Relaxed structures from a DFT study of the asymmetric 52.2° grain boundary (5 -11 3)/(-5 -9 7) (Σ31) in L12 Al3Sc

They can include metastable forms and reference structures, such as a clean host or a free molecule. Learned potentials proposed many of the starting structures, and made any amorphous part.

A form of the boundary (297 Al and 99 Sc atoms), relaxed in r2SCAN:
396
Lattice="10.0101 0 -0.0079 1.6684 20.7708 -0.0045 2.2202 1.6348 33.2598" pbc="T T T"
Al 3.323 6.577 0.171
Al 8.338 6.573 0.155
Al 4.177 16.94 0.16
Sc 9.197 16.937 0.155
Sc 4.168 9.319 0.505
Al 9.181 9.318 0.494
Al 5.002 19.698 0.491
Al 10.017 19.69 0.511
Al 4.152 1.678 0.815
Sc 9.173 1.682 0.819
Al 10.023 12.048 0.83
Al 5.007 12.055 0.848
Al 4.991 4.431 1.146
Al 10.858 14.786 1.133
Al 10.002 4.431 1.175
Sc 5.851 14.798 1.158
Sc 0.827 7.174 1.496
Al 5.844 7.175 1.462
Al 1.69 17.55 1.455
Al 6.681 17.55 1.451
Al 1.671 9.919 1.83
Al 6.686 9.934 1.801
Al 2.503 20.298 1.796
Sc 7.498 20.306 1.791
Al 1.652 2.291 2.132
Al 6.663 2.289 2.114
Al 7.528 12.66 2.137
Sc 2.503 12.669 2.198
Al 2.473 5.043 2.52
Sc 7.499 5.028 2.473
Al 3.363 15.409 2.488
Al 8.356 15.415 2.473
Al 3.323 7.767 2.836
Al 8.355 7.77 2.814
Sc 4.176 18.143 2.793
Al 9.172 18.164 2.802
Al 4.979 20.895 3.128
Al 9.987 20.896 3.129
Al 4.165 10.531 3.179
Sc 9.196 10.526 3.192
Sc 4.147 2.878 3.408
Al 9.148 2.875 3.462
Al 5.003 13.251 3.506
Al 10.028 13.264 3.501
Sc 10.875 16.024 3.682
Al 4.96 5.618 3.762
Al 10.004 5.618 3.836
Al 5.86 16.004 3.756
Sc 5.881 8.397 4.021
Al 6.697 18.772 4.03
Al 11.65 18.773 4.049
Al 10.853 8.346 4.13
Sc 0.791 0.746 4.393
Al 5.827 0.742 4.372
Al 1.692 11.147 4.524
Al 6.665 11.139 4.467
Al 6.643 3.477 4.733
Sc 7.508 13.862 4.735
Al 1.647 3.478 4.794
Al 2.503 13.941 4.909
Al 7.451 6.189 5.113
Al 8.445 16.54 5.261
Al 3.309 16.638 5.27
Sc 2.414 6.241 5.351
Al 8.322 8.93 5.478
Al 3.394 9.007 5.467
Al 4.065 19.35 5.517
Sc 9.058 19.377 5.522
Al 3.233 1.337 5.752
Al 8.322 1.292 5.817
Sc 4.142 11.75 5.921
Al 9.151 11.789 5.927
Al 4.135 4.04 6.03
Sc 9.144 4.014 6.116
Al 10.082 14.475 6.051
Al 5.037 6.892 6.177
Al 5.102 14.55 6.173
Sc 5.93 17.346 6.205
Al 10.926 17.287 6.213
Al 9.817 6.791 6.564
Al 5.943 9.643 6.637
Al 11.695 19.873 6.624
Al 6.451 20.086 6.571
Sc 10.885 9.475 6.681
Sc 5.752 1.881 6.907
Al 0.853 1.718 7.059
Al 1.457 12.248 7.165
Al 6.743 12.194 7.154
Al 6.496 4.579 7.355
Al 1.653 4.445 7.683
Al 2.813 14.515 7.693
Sc 7.208 7.264 7.818
Sc 7.754 14.742 7.803
Al 4.113 5.688 8.195
Al 7.935 17.547 8.198
Al 10.355 15.899 8.293
Al 8.06 2.63 8.443
Al 1.82 7.199 8.355
Al 5.287 16.062 8.401
Sc 2.837 17.466 8.365
Sc 4.292 8.587 8.611
Al 10.269 18.779 8.575
Al 5.341 18.83 8.686
Al 8.971 5.066 8.76
Al 3.546 1.097 8.862
Al 9.422 8.584 8.889
Al 2.887 20.351 8.961
Al 6.953 9.928 9.066
Al 2.004 10.188 9.124
Sc 7.837 20.333 9.069
Al 4.473 11.44 9.206
Sc 9.422 11.447 9.243
Al 8.821 0.5 9.473
Al 5.784 2.369 9.747
Sc 0.855 2.49 9.724
Al 6.937 12.792 9.777
Al 1.939 12.855 9.756
Al 3.459 3.777 9.949
Sc 4.453 14.168 10.164
Al 9.414 14.161 10.153
Sc 6.096 5.194 10.288
Al 1.08 5.324 10.379
Al 1.961 15.59 10.463
Al 6.96 15.567 10.474
Al 3.59 6.665 10.686
Al 8.581 6.763 10.664
Sc 9.445 16.983 10.745
Al 4.399 16.994 10.79
Al 6.111 8.029 10.89
Al 6.955 18.401 11.01
Al 11.937 18.445 10.997
Sc 11.153 8.102 11.097
Al 3.627 9.476 11.32
Sc 4.473 19.833 11.297
Al 8.618 9.49 11.361
Al 9.41 19.788 11.416
Sc 6.1 10.851 11.689
Al 11.092 10.898 11.677
Al 6.938 21.232 11.67
Al 11.985 21.251 11.714
Al 2.761 1.891 11.943
Sc 7.786 1.901 11.896
Al 3.601 12.253 12.032
Al 8.61 12.251 12.04
Al 5.264 3.301 12.307
Al 10.252 3.316 12.357
Al 6.119 13.663 12.411
Sc 11.116 13.676 12.427
Al 7.769 4.701 12.631
Sc 2.749 4.708 12.661
Al 8.611 15.06 12.734
Al 3.61 15.07 12.751
Al 5.262 6.103 12.95
Al 10.263 6.13 12.997
Al 11.129 16.49 13.038
Sc 6.114 16.488 13.055
Al 2.774 7.522 13.331
Sc 7.75 7.517 13.316
Al 3.606 17.903 13.351
Al 8.617 17.88 13.374
Al 5.261 8.912 13.637
Al 10.259 8.938 13.663
Al 6.115 19.305 13.66
Sc 11.121 19.301 13.673
Sc 2.764 10.33 13.978
Al 7.764 10.327 13.99
Al 3.612 20.709 13.986
Al 8.609 20.725 13.976
Sc 4.428 1.355 14.306
Al 9.425 1.354 14.304
Al 5.268 11.73 14.338
Al 10.271 11.735 14.349
Al 1.916 2.744 14.617
Al 6.939 2.751 14.612
Al 2.772 13.135 14.687
Sc 7.775 13.135 14.693
Al 4.426 4.161 14.962
Sc 9.433 4.173 14.97
Al 5.277 14.548 15.021
Al 10.273 14.556 15.022
Al 1.926 5.57 15.293
Al 6.923 5.554 15.266
Sc 2.771 15.958 15.346
Al 7.775 15.956 15.353
Sc 4.432 6.974 15.614
Al 9.428 6.98 15.624
Al 5.275 17.37 15.665
Al 10.279 17.368 15.668
Al 6.929 8.383 15.947
Al 1.928 8.387 15.952
Al 2.77 18.777 15.99
Sc 7.776 18.778 15.994
Al 4.434 9.792 16.28
Sc 9.432 9.793 16.285
Al 5.274 20.181 16.313
Al 10.275 20.183 16.306
Al 6.936 11.2 16.631
Al 11.941 11.2 16.623
Al 7.77 21.586 16.626
Sc 12.775 21.586 16.618
Al 8.598 2.22 16.948
Al 3.597 2.218 16.956
Sc 4.441 12.607 16.976
Al 9.439 12.608 16.981
Sc 6.097 3.622 17.268
Al 11.102 3.624 17.272
Al 6.943 14.018 17.314
Al 11.944 14.014 17.309
Al 3.593 5.033 17.594
Al 8.597 5.03 17.596
Al 4.444 15.421 17.638
Sc 9.44 15.427 17.648
Al 6.097 6.444 17.909
Sc 11.101 6.443 17.915
Al 6.949 16.847 17.996
Al 11.946 16.831 17.969
Al 3.6 7.845 18.24
Al 8.595 7.853 18.24
Sc 4.439 18.228 18.292
Al 9.447 18.239 18.3
Sc 6.097 9.265 18.568
Al 11.1 9.266 18.575
Al 6.933 19.649 18.65
Al 11.956 19.657 18.645
Al 3.601 10.665 18.913
Al 8.604 10.671 18.924
Al 4.448 21.046 18.958
Sc 9.445 21.045 18.956
Al 5.263 1.676 19.286
Al 10.26 1.691 19.276
Al 6.108 12.073 19.271
Sc 11.108 12.07 19.284
Sc 2.751 3.099 19.589
Al 7.758 3.096 19.601
Al 3.613 13.463 19.598
Al 8.612 13.488 19.625
Al 5.255 4.521 19.888
Al 10.267 4.498 19.91
Sc 6.122 14.883 19.946
Al 11.098 14.879 19.93
Al 2.743 5.911 20.223
Sc 7.758 5.913 20.207
Al 3.609 16.271 20.265
Al 8.611 16.297 20.312
Al 5.261 7.341 20.527
Al 10.262 7.331 20.511
Al 6.103 17.699 20.63
Sc 11.123 17.693 20.601
Sc 2.756 8.725 20.835
Al 7.753 8.737 20.851
Al 3.621 19.084 20.905
Al 8.609 19.099 20.954
Al 5.262 10.149 21.222
Al 10.271 10.148 21.23
Al 11.111 20.509 21.318
Sc 6.086 20.5 21.366
Al 1.887 1.149 21.548
Al 6.934 1.169 21.591
Al 2.781 11.503 21.585
Sc 7.773 11.549 21.572
Al 4.463 2.613 21.846
Al 5.254 12.911 21.9
Al 10.245 12.925 21.942
Sc 9.4 2.568 21.965
Sc 2.719 14.298 22.165
Al 1.935 3.956 22.265
Al 6.917 3.999 22.252
Al 7.762 14.371 22.372
Sc 4.427 5.418 22.517
Al 9.473 5.407 22.472
Al 5.292 15.638 22.598
Al 10.282 15.736 22.576
Al 6.913 6.834 22.787
Al 11.911 6.81 22.799
Al 12.792 17.077 22.883
Sc 7.776 17.206 22.974
Al 4.459 8.239 23.109
Sc 9.419 8.232 23.098
Al 10.414 18.624 23.313
Al 11.933 9.545 23.505
Al 6.935 9.609 23.485
Sc 13.018 19.91 23.538
Al 8.088 20.031 23.515
Al 5.052 21.9 23.788
Sc 4.451 10.954 24.019
Al 9.399 10.961 24.056
Al 11.868 12.212 24.138
Sc 6.036 2.068 24.193
Al 6.92 12.473 24.196
Al 10.985 2.049 24.301
Al 4.45 13.817 24.373
Al 10.326 21.304 24.4
Al 4.902 17.334 24.502
Al 8.531 3.57 24.575
Al 3.603 3.621 24.687
Sc 9.581 13.814 24.651
Al 5.812 19.771 24.819
Sc 11.035 4.935 24.896
Al 8.585 6.338 24.86
Al 12.053 15.202 24.907
Al 3.517 6.502 24.968
Al 5.937 4.854 25.064
Al 9.759 16.712 25.066
Sc 6.664 15.137 25.444
Sc 6.118 7.658 25.459
Al 11.059 7.885 25.569
Al 12.219 17.955 25.579
Al 7.376 17.821 25.907
Al 7.13 10.206 26.107
Al 12.415 10.153 26.097
Al 13.02 20.682 26.203
Sc 8.12 20.52 26.354
Al 2.177 2.528 26.637
Al 7.93 12.758 26.625
Sc 2.988 12.925 26.58
Al 7.421 2.314 26.691
Al 4.056 15.61 26.697
Al 2.946 5.113 27.049
Sc 7.942 5.055 27.056
Al 8.771 7.851 27.089
Al 8.836 15.509 27.084
Sc 4.728 18.386 27.146
Al 3.791 7.926 27.211
Al 9.737 18.361 27.232
Al 4.722 10.611 27.335
Sc 9.73 10.651 27.341
Al 5.55 21.109 27.445
Al 10.639 21.063 27.51
Sc 4.815 3.024 27.74
Al 9.808 3.05 27.745
Al 10.478 13.393 27.795
Al 5.55 13.471 27.784
Sc 11.458 16.159 27.911
Al 10.563 5.763 27.992
Al 5.427 5.86 28
Al 6.421 16.212 28.149
Al 11.37 8.46 28.353
Sc 6.364 8.539 28.527
Al 7.229 18.924 28.529
Al 12.225 18.923 28.467
Al 12.18 11.253 28.738
Al 7.208 11.261 28.795
Al 8.045 21.658 28.89
Sc 13.081 21.654 28.868
Al 3.02 14.055 29.132
Al 2.222 3.627 29.213
Al 7.175 3.629 29.231
Sc 7.991 14.003 29.241
Al 3.869 16.783 29.425
Al 8.013 6.396 29.506
Al 8.912 16.783 29.5
Sc 2.997 6.377 29.579
Al 3.845 9.136 29.761
Al 8.869 9.15 29.756
Al 4.724 19.525 29.8
Sc 9.725 19.522 29.854
Al 3.886 1.505 30.132
Al 8.893 1.506 30.134
Sc 4.676 11.875 30.07
Al 9.707 11.869 30.083
Al 5.517 14.631 30.448
Al 10.549 14.634 30.426
Al 4.7 4.236 30.46
Sc 9.697 4.257 30.468
Al 11.4 17.357 30.741
Al 5.517 6.986 30.788
Al 10.51 6.992 30.774
Sc 6.374 17.372 30.789
Al 6.344 9.741 31.125
Sc 11.369 9.732 31.063
Al 7.21 20.112 31.148
Al 12.22 20.109 31.13
Al 12.201 12.482 31.431
Sc 6.374 2.094 31.471
Al 11.37 2.103 31.466
Al 7.187 12.467 31.46
Al 7.192 4.85 31.811
Al 12.182 4.851 31.806
Al 8.028 15.226 31.8
Sc 13.045 15.227 31.766
Al 3.014 7.614 32.129
Sc 8.021 7.602 32.103
Al 3.87 17.97 32.087
Al 8.881 17.97 32.116
Al 8.865 10.345 32.414
Al 3.85 10.353 32.432
Sc 4.699 20.719 32.443
Al 9.72 20.722 32.446
Al 3.855 2.71 32.751
Al 8.871 2.702 32.771
Al 4.691 13.082 32.768
Sc 9.704 13.081 32.757
Sc 4.675 5.464 33.107
Al 9.696 5.46 33.101
Al 5.534 15.828 33.106
Al 10.55 15.823 33.091

A form of the boundary (282 Al and 94 Sc atoms), relaxed in r2SCAN:
376
Lattice="10.0101 0 -0.0053 1.6684 20.7708 -0.0029 1.6432 4.7615 31.6688" pbc="T T T"
Al 3.349 6.564 0.082
Al 8.356 6.57 0.072
Al 4.15 16.948 0.265
Sc 9.161 16.954 0.272
Sc 4.174 9.313 0.46
Al 9.178 9.316 0.463
Al 5.004 19.693 0.528
Al 10.004 19.694 0.537
Al 4.182 1.668 0.77
Sc 9.196 1.67 0.759
Al 4.987 12.06 0.881
Al 9.996 12.064 0.875
Al 10.03 4.43 1.033
Al 5.021 4.427 1.054
Sc 5.827 14.811 1.248
Al 10.834 14.808 1.255
Sc 0.843 7.182 1.395
Al 5.846 7.175 1.402
Al 1.663 17.547 1.589
Al 6.669 17.55 1.578
Al 1.657 9.923 1.795
Al 6.659 9.922 1.795
Al 2.519 20.29 1.83
Sc 7.51 20.289 1.824
Al 1.697 2.288 2.062
Al 6.701 2.266 2.067
Sc 2.47 12.669 2.224
Al 7.486 12.664 2.19
Al 2.522 5.034 2.359
Sc 7.534 5.026 2.354
Al 3.324 15.406 2.584
Al 8.341 15.413 2.582
Al 3.325 7.802 2.737
Al 8.337 7.783 2.738
Sc 4.173 18.141 2.905
Al 9.174 18.151 2.937
Al 4.119 10.526 3.149
Sc 9.14 10.524 3.135
Al 5.029 20.886 3.134
Al 10.031 20.878 3.122
Al 9.208 2.869 3.331
Sc 4.202 2.88 3.364
Al 5.017 5.657 3.649
Al 10.04 5.665 3.638
Al 4.964 13.252 3.555
Al 9.986 13.263 3.574
Al 5.839 15.996 3.919
Sc 10.849 16.007 3.92
Sc 5.812 8.416 4.043
Al 10.821 8.39 4.04
Al 6.7 18.723 4.222
Al 1.683 18.745 4.265
Al 5.88 0.723 4.397
Sc 0.884 0.76 4.375
Al 1.61 11.111 4.482
Al 6.61 11.138 4.458
Al 6.705 3.506 4.643
Al 1.737 3.489 4.689
Sc 7.488 13.858 4.822
Al 2.465 13.845 4.919
Sc 2.505 6.257 4.999
Al 7.494 6.267 4.99
Al 3.326 16.612 5.293
Al 3.255 8.988 5.415
Al 8.243 8.998 5.433
Al 8.363 16.587 5.369
Al 8.384 1.364 5.611
Al 4.158 19.371 5.631
Sc 9.199 19.379 5.613
Al 3.353 1.306 5.722
Sc 9.242 4.154 5.812
Al 4.24 4.134 5.909
Sc 4.021 11.687 5.911
Al 9.043 11.735 5.883
Al 5.006 6.921 6.241
Al 5.032 14.375 6.199
Al 9.955 6.884 6.264
Al 9.971 14.482 6.35
Sc 5.791 17.121 6.588
Al 10.868 17.163 6.641
Al 5.77 9.621 6.734
Sc 10.677 9.576 6.671
Al 6.61 19.976 6.702
Al 11.749 20.153 6.683
Sc 5.856 1.943 6.927
Al 0.842 1.997 7.074
Al 6.593 12.298 7.091
Al 1.404 12.331 7.168
Al 6.762 4.65 7.301
Al 1.677 4.756 7.313
Al 7.576 14.799 7.618
Sc 2.65 14.911 7.597
Sc 7.414 7.366 7.734
Al 2.345 7.426 7.804
Al 8.396 2.74 7.935
Al 3.324 2.739 8.098
Al 3.26 17.699 8.091
Al 7.995 10.131 8.291
Sc 8.33 17.545 8.343
Al 9.343 5.331 8.387
Sc 4.346 5.444 8.376
Al 2.592 10.039 8.714
Al 10.809 18.901 8.726
Al 4.744 8.254 8.839
Al 8.437 20.446 8.77
Al 5.788 18.865 8.882
Al 9.972 8.18 8.975
Sc 3.333 20.43 9.063
Sc 5.188 11.121 9.313
Al 10.156 11.216 9.307
Al 6.005 21.491 9.418
Al 10.839 21.673 9.54
Al 7.636 12.639 9.586
Al 2.633 12.681 9.59
Al 5.051 14.083 9.696
Sc 10.074 14.139 9.76
Al 1.479 2.33 9.94
Sc 6.585 2.361 9.949
Al 6.685 5.242 10.187
Al 9.135 3.64 10.339
Al 2.489 15.509 10.339
Al 7.52 15.501 10.264
Sc 1.631 5.158 10.387
Al 4.16 3.766 10.454
Sc 4.964 16.867 10.593
Al 9.992 16.905 10.644
Al 9.08 6.527 10.792
Al 4.137 6.54 10.907
Al 2.487 18.338 10.976
Al 7.46 18.307 10.997
Al 1.654 7.967 11.079
Sc 6.651 7.996 11.059
Al 4.178 9.362 11.368
Al 9.199 9.391 11.373
Al 4.951 19.686 11.388
Sc 9.957 19.707 11.351
Sc 1.712 10.767 11.687
Al 6.731 10.765 11.682
Al 2.472 21.115 11.743
Al 7.468 21.091 11.747
Al 4.204 12.168 11.935
Al 9.221 12.184 11.96
Sc 4.97 22.504 12.129
Al 9.954 22.522 12.145
Al 1.672 13.569 12.267
Sc 6.684 13.553 12.268
Al 0.797 3.219 12.479
Al 5.807 3.176 12.511
Al 4.162 14.942 12.594
Al 9.178 14.951 12.594
Al 3.239 4.613 12.838
Sc 8.262 4.619 12.791
Al 6.658 16.353 12.955
Sc 11.668 16.373 12.976
Al 5.8 6.033 13.058
Al 10.791 6.037 13.057
Al 9.149 17.742 13.306
Al 4.155 17.752 13.314
Sc 3.297 7.448 13.431
Al 8.298 7.453 13.392
Al 5.828 8.847 13.707
Al 10.808 8.837 13.681
Sc 6.655 19.159 13.667
Al 11.668 19.167 13.663
Al 3.328 10.246 14.026
Sc 8.339 10.253 14.045
Al 4.15 20.568 14.034
Al 9.157 20.559 14.022
Al 5.83 11.637 14.323
Al 10.832 11.648 14.334
Al 6.652 21.992 14.363
Sc 11.661 21.995 14.359
Al 8.336 13.038 14.645
Al 2.479 2.645 14.719
Al 7.485 2.648 14.726
Sc 3.323 13.027 14.657
Al 9.985 4.077 15.039
Al 5.827 14.412 14.966
Al 10.825 14.418 14.968
Sc 4.981 4.082 15.051
Al 3.322 15.817 15.294
Sc 8.324 15.817 15.307
Al 2.468 5.499 15.386
Al 7.479 5.5 15.379
Al 5.819 17.207 15.627
Al 10.825 17.224 15.62
Al 4.989 6.911 15.697
Sc 9.979 6.908 15.684
Al 2.479 8.305 16.05
Al 7.486 8.322 16.044
Sc 3.325 18.621 15.986
Al 8.316 18.618 15.973
Al 5.826 20.029 16.291
Al 10.837 20.03 16.284
Sc 4.98 9.713 16.363
Al 9.983 9.713 16.377
Sc 8.324 21.447 16.619
Al 3.32 21.452 16.631
Al 2.48 11.112 16.702
Al 7.478 11.117 16.704
Al 5.82 22.882 16.945
Al 4.969 12.492 17.025
Sc 9.982 12.502 17.013
Al 10.826 22.884 16.952
Sc 1.644 3.534 17.311
Al 6.652 3.537 17.307
Al 2.473 13.881 17.336
Al 7.475 13.893 17.347
Al 4.147 4.97 17.648
Al 9.155 4.961 17.636
Sc 4.966 15.276 17.625
Al 9.977 15.283 17.644
Al 1.637 6.362 18.007
Sc 6.65 6.371 18.003
Al 2.497 16.692 17.99
Al 7.476 16.683 17.963
Sc 10.008 18.081 18.239
Al 5.007 18.076 18.278
Al 4.156 7.787 18.365
Al 9.15 7.777 18.357
Al 2.514 19.492 18.613
Al 7.505 19.496 18.612
Sc 1.637 9.156 18.694
Al 6.647 9.176 18.715
Al 10.065 20.916 18.832
Sc 5.043 20.91 18.879
Al 4.127 10.578 19.076
Al 9.143 10.588 19.076
Al 12.508 22.31 19.191
Al 7.498 22.353 19.159
Sc 6.621 11.976 19.402
Al 11.633 11.961 19.403
Al 3.351 3.007 19.525
Sc 8.334 3.025 19.541
Al 4.084 13.345 19.71
Al 9.101 13.361 19.735
Al 5.837 4.438 19.924
Al 10.833 4.414 19.927
Al 6.574 14.764 19.988
Sc 11.593 14.762 19.983
Sc 3.348 5.822 20.319
Al 8.354 5.843 20.282
Al 4.106 16.138 20.297
Al 9.127 16.167 20.302
Sc 6.654 17.533 20.611
Al 11.651 17.562 20.591
Al 5.845 7.223 20.673
Al 10.818 7.191 20.694
Al 9.168 18.989 20.763
Al 4.225 19.002 20.878
Al 3.313 8.624 21.026
Sc 8.341 8.663 21.077
Al 9.144 21.763 21.217
Al 10.815 10.02 21.331
Sc 11.674 20.371 21.284
Al 4.17 21.889 21.331
Al 5.785 10.028 21.406
Al 6.62 20.287 21.483
Sc 6.72 23.168 21.721
Al 11.826 23.199 21.73
Sc 3.23 11.39 21.91
Al 8.254 11.446 21.975
Al 2.466 3.856 22.131
Al 10.672 12.848 22.081
Al 5.669 12.89 22.084
Al 7.299 4.038 22.252
Al 3.149 14.313 22.363
Sc 8.117 14.408 22.357
Sc 9.972 5.099 22.607
Al 3.333 17.349 22.695
Al 7.517 6.664 22.788
Al 8.561 17.275 22.831
Al 4.867 5.083 22.9
Al 2.496 6.628 22.944
Al 10.713 15.49 22.956
Sc 4.975 7.984 23.327
Sc 8.959 20.085 23.295
Al 3.961 20.199 23.283
Al 5.31 15.398 23.379
Al 10.045 7.83 23.58
Al 9.981 22.79 23.572
Al 4.908 22.789 23.735
Al 10.96 18.103 23.867
Sc 5.891 18.163 23.936
Sc 10.655 10.618 24.073
Al 5.729 10.73 24.052
Al 11.628 20.773 24.357
Al 6.542 20.879 24.369
Al 11.9 13.198 24.502
Al 6.712 13.231 24.579
Al 12.463 23.532 24.597
Sc 7.449 23.586 24.743
Al 7.535 15.908 24.936
Al 1.555 5.376 24.987
Al 6.695 5.553 24.968
Al 2.437 8.366 25.029
Sc 2.628 15.953 24.999
Sc 7.514 8.409 25.082
Al 3.334 11.048 25.32
Al 3.35 18.645 25.406
Al 8.298 18.608 25.429
Al 8.273 11.155 25.471
Al 4.262 13.794 25.787
Sc 9.284 13.842 25.759
Al 9.065 21.395 25.761
Sc 4.063 21.375 25.858
Al 9.951 24.223 25.948
Al 9.147 6.158 26.04
Sc 4.106 6.15 26.057
Al 4.92 24.165 26.059
Al 5.062 16.531 26.237
Al 4.942 8.942 26.301
Al 10.05 16.541 26.255
Al 9.979 8.917 26.377
Al 5.811 19.262 26.68
Sc 10.8 19.272 26.671
Sc 5.817 11.671 26.849
Al 10.84 11.684 26.751
Al 6.6 22.023 27.028
Al 11.568 22.04 26.981
Al 6.695 14.392 27.212
Al 11.695 14.419 27.188
Al 7.425 24.806 27.273
Sc 12.421 24.769 27.295
Al 6.605 6.806 27.448
Al 11.622 6.784 27.405
Al 2.484 17.139 27.631
Sc 7.493 17.113 27.627
Sc 2.456 9.522 27.75
Al 7.466 9.533 27.751
Al 3.265 19.864 28.032
Al 8.288 19.872 28.021
Al 3.318 12.267 28.097
Al 8.341 12.277 28.116
Sc 9.103 22.649 28.306
Al 4.097 22.66 28.339
Al 8.275 4.643 28.536
Al 3.274 4.652 28.548
Sc 4.165 15.005 28.535
Al 9.186 15.003 28.521
Al 4.131 7.378 28.733
Sc 9.132 7.388 28.765
Al 4.968 17.746 28.932
Al 9.98 17.727 28.933
Al 4.964 10.116 29.088
Al 9.98 10.123 29.086
Sc 5.771 20.503 29.316
Al 10.783 20.495 29.311
Sc 10.835 12.86 29.446
Al 5.819 12.865 29.48
Al 11.607 23.241 29.608
Al 6.604 23.263 29.603
Sc 5.795 5.24 29.846
Al 10.785 5.239 29.84
Al 6.646 15.607 29.875
Al 11.648 15.606 29.876
Al 6.636 7.979 30.092
Al 11.642 7.982 30.081
Sc 12.462 18.347 30.276
Al 7.459 18.354 30.268
Al 2.471 10.721 30.416
Sc 7.478 10.718 30.423
Al 3.275 21.099 30.637
Al 8.284 21.102 30.616
Al 3.309 13.465 30.796
Al 8.318 13.47 30.79
Sc 4.109 23.859 30.911
Al 9.122 23.861 30.9
Al 3.301 5.835 31.133
Al 8.301 5.836 31.142
Al 4.127 16.213 31.207
Sc 9.131 16.216 31.21
Sc 4.144 8.575 31.398
Al 9.155 8.582 31.405
Al 4.948 18.959 31.599
Al 9.956 18.965 31.588
